Relaxed point defects in HfCo2Si2 (I4/mmm)

Each is one defect in a periodic cell, named by the atoms that it adds and removes. Nearby atoms may have rearranged, and its site needn't be the most stable one. Unless it was free, the lattice is the bulk crystal's, which may come from another functional.

One Hf vacancy (Co24Hf11Si24), relaxed in r2SCAN:
59
Lattice="0 0 9.5449 -7.4005 7.4005 0 -1.8501 -9.2507 -4.7725" pbc="T T T"
Co -3.704 -5.559 -2.397
Co -5.559 -3.704 -2.397
Co -1.855 -3.692 -2.375
Co -3.692 -1.855 -2.375
Co -1.851 -7.379 -2.347
Co -7.379 -1.851 -2.347
Si -1.849 -5.537 -1.163
Si -5.537 -1.849 -1.163
Si -1.806 -1.806 -1.166
Si -5.548 1.853 -1.166
Hf -3.699 -3.699 0
Hf -7.393 0.008 0
Hf -3.691 0.007 0
Hf -7.394 3.709 0
Hf -3.7 3.7 0
Si -1.849 -5.537 1.163
Si -5.537 -1.849 1.163
Si -1.806 -1.806 1.166
Si -1.808 1.808 1.167
Si -5.548 1.853 1.166
Si -5.593 5.593 1.167
Co -1.851 -7.379 2.347
Co -7.379 -1.851 2.347
Co -3.704 -5.559 2.397
Co -5.559 -3.704 2.397
Co -1.855 -3.692 2.375
Co -3.692 -1.855 2.375
Co -5.559 0.005 2.397
Co -1.871 0.001 2.426
Co -7.396 1.842 2.397
Co -3.692 1.854 2.376
Co -5.547 3.709 2.376
Co -7.4 5.529 2.426
Si -3.703 -3.703 3.606
Si -7.445 -0.044 3.606
Si -3.713 -0.001 3.609
Si 0 0 3.603
Si -7.401 3.687 3.609
Si -3.7 3.7 3.605
Hf -1.857 -5.559 4.772
Hf -5.559 -1.857 4.772
Hf -1.858 -1.858 4.772
Hf -5.552 1.849 4.772
Hf -1.86 1.86 4.772
Hf -5.541 5.541 4.772
Si -3.703 -3.703 5.939
Si -7.445 -0.044 5.939
Si -3.713 -0.001 5.936
Si 0 0 5.942
Si -7.401 3.687 5.936
Si -3.7 3.7 5.94
Co -5.559 0.005 7.148
Co -1.871 0.001 7.119
Co -7.396 1.842 7.148
Co -7.4 5.529 7.119
Co -3.692 1.854 7.169
Co -5.547 3.709 7.169
Si -1.808 1.808 8.378
Si -5.593 5.593 8.378

One Co vacancy (Co23Hf12Si24), relaxed in r2SCAN:
59
Lattice="0 0 9.5449 -7.4005 7.4005 0 -1.8501 -9.2507 -4.7725" pbc="T T T"
Hf -5.524 -5.564 -4.746
Si -3.525 -7.405 -3.474
Co -3.729 -5.522 -2.386
Co -5.55 -3.7 -2.386
Co -1.844 -3.724 -2.374
Co -7.372 -1.879 -2.386
Si -1.854 -9.075 -1.299
Si -1.846 -5.726 -1.299
Si -1.847 -1.854 -1.173
Si -5.54 -1.847 -1.163
Si -5.534 1.859 -1.162
Hf -7.414 -3.674 -0.027
Hf -3.687 -3.727 -0.027
Hf -7.385 0.002 -0.007
Hf -3.684 0.01 0.019
Hf -7.411 3.684 -0.019
Hf -7.402 7.385 0.007
Si -1.852 -9.234 1.115
Si -1.849 -5.567 1.115
Si -5.545 -5.547 1.166
Si -5.556 -1.853 1.166
Si -1.859 -1.867 1.162
Si -5.546 1.847 1.173
Si -5.554 5.54 1.163
Co -1.85 -7.401 2.386
Co -3.687 -5.563 2.386
Co -5.55 -3.7 2.386
Co -1.851 -3.717 2.377
Co -3.718 -1.868 2.386
Co -7.413 -1.837 2.386
Co -5.567 -0.001 2.395
Co -1.89 -0.04 2.386
Co -7.411 1.84 2.386
Co -3.677 1.844 2.374
Co -5.553 3.698 2.386
Co -7.407 5.574 2.399
Si -7.397 -3.695 3.607
Si -3.704 -3.706 3.607
Si -3.717 -0.009 3.61
Si -7.404 3.705 3.6
Si -3.71 3.697 3.609
Si -3.684 -7.402 3.658
Si -7.417 0.001 3.658
Hf -1.848 -5.535 4.78
Hf -5.577 -1.837 4.799
Hf -1.84 -1.833 4.753
Hf -5.567 1.84 4.792
Hf -1.865 1.848 4.765
Si -3.697 -3.69 5.936
Si -3.705 0.003 5.945
Si -7.391 3.717 5.935
Si -7.576 0.004 6.071
Co -5.574 0.006 7.146
Co -7.399 5.567 7.15
Co -3.698 -1.848 7.159
Co -1.84 0.01 7.159
Co -7.361 1.89 7.159
Co -3.684 1.851 7.167
Co -5.532 3.718 7.159

One Si vacancy (Co24Hf12Si23), relaxed in r2SCAN:
59
Lattice="0 0 9.5449 -7.4005 7.4005 0 -1.8501 -9.2507 -4.7725" pbc="T T T"
Co -3.703 -5.556 -2.39
Co -5.556 -3.703 -2.39
Co -1.847 -3.697 -2.381
Co -3.697 -1.847 -2.381
Co -1.846 -7.477 -2.298
Co -7.477 -1.846 -2.298
Si -1.846 -5.57 -1.179
Si -5.57 -1.846 -1.179
Si -1.831 -1.831 -1.165
Si -5.538 1.862 -1.162
Hf -3.697 -3.697 -0.004
Hf -7.387 0.014 -0.031
Hf -3.682 -0.001 0.024
Hf 0 0 0.016
Hf -7.401 3.719 0.024
Hf -3.7 3.7 0.019
Si -1.852 -5.548 1.164
Si -5.548 -1.852 1.164
Si -1.825 -1.825 1.196
Si -1.818 1.818 1.194
Si -5.55 1.85 1.17
Si -5.583 5.583 1.194
Co -1.849 -7.439 2.325
Co -7.439 -1.849 2.325
Co -3.701 -5.563 2.389
Co -5.563 -3.701 2.389
Co -1.863 -3.702 2.387
Co -3.702 -1.863 2.387
Co -5.553 -0.004 2.391
Co -7.404 1.847 2.391
Co -3.695 1.853 2.383
Co -5.547 3.706 2.383
Co -1.773 -0.004 2.474
Co -7.404 5.627 2.474
Si -3.712 -3.712 3.611
Si -7.42 -0.019 3.607
Si -3.681 -0.004 3.594
Si -7.405 3.72 3.594
Si -3.7 3.7 3.606
Hf -1.864 -1.864 4.741
Hf -1.859 1.859 4.738
Hf -5.542 5.542 4.738
Hf -1.849 -5.569 4.796
Hf -5.569 -1.849 4.796
Hf -5.554 1.847 4.769
Si 0 0 5.703
Si -3.7 -3.7 5.943
Si -3.702 0.002 5.936
Si -7.399 3.698 5.936
Si -3.7 3.7 5.936
Si -7.425 -0.025 5.968
Co -1.812 -0.001 7.098
Co -7.402 5.589 7.098
Co -5.548 0.013 7.16
Co -7.388 1.852 7.16
Co -3.687 1.851 7.162
Co -5.55 3.713 7.162
Si -1.828 1.828 8.38
Si -5.573 5.573 8.38
